Relaxed surfaces of CaIrSi (Pnma)

Miller indices refer to the conventional cell with roughly a = 7.2 Å, b = 4.3 Å, c = 7.0 Å. A slab's termination, or an adsorbate's site, needn't be the most stable one. Unless it was free, the lattice is the bulk crystal's, which may come from another functional.

A (101) slab (12 Ca, 12 Ir and 12 Si atoms), relaxed in r2SCAN:
36
Lattice="4.2714 0 0 0 9.9989 0 0 0 28.316" pbc="T T F"
Ca 3.204 3.024 7.376
Ca 1.068 8.301 7.377
Si 1.068 5.315 7.837
Ir 3.204 0.177 8.363
Si 1.068 1.208 8.646
Ir 3.204 5.841 8.769
Ir 1.068 3.579 9.46
Si 3.204 8.158 9.59
Ir 1.068 9.245 10.258
Si 3.204 4.297 10.62
Ca 3.204 1.313 10.822
Ca 1.068 6.317 10.824
Ca 1.068 3.023 12.483
Ca 3.204 7.96 12.582
Si 1.068 9.985 12.647
Ir 3.204 4.989 13.048
Ir 3.204 0.69 13.765
Si 1.068 6.079 13.796
Si 3.204 3.064 14.52
Ir 1.068 8.452 14.551
Ir 1.068 4.153 15.268
Ca 1.068 1.183 15.734
Si 3.204 9.156 15.669
Ca 3.204 6.119 15.833
Ca 3.204 2.825 17.492
Ca 1.068 7.829 17.494
Si 1.068 4.845 17.696
Ir 3.204 9.896 18.058
Si 1.068 0.984 18.726
Ir 3.204 5.564 18.856
Ir 1.068 3.302 19.547
Si 3.204 7.935 19.67
Ir 1.068 8.965 19.953
Si 3.204 3.827 20.479
Ca 3.204 0.841 20.939
Ca 1.068 6.119 20.94
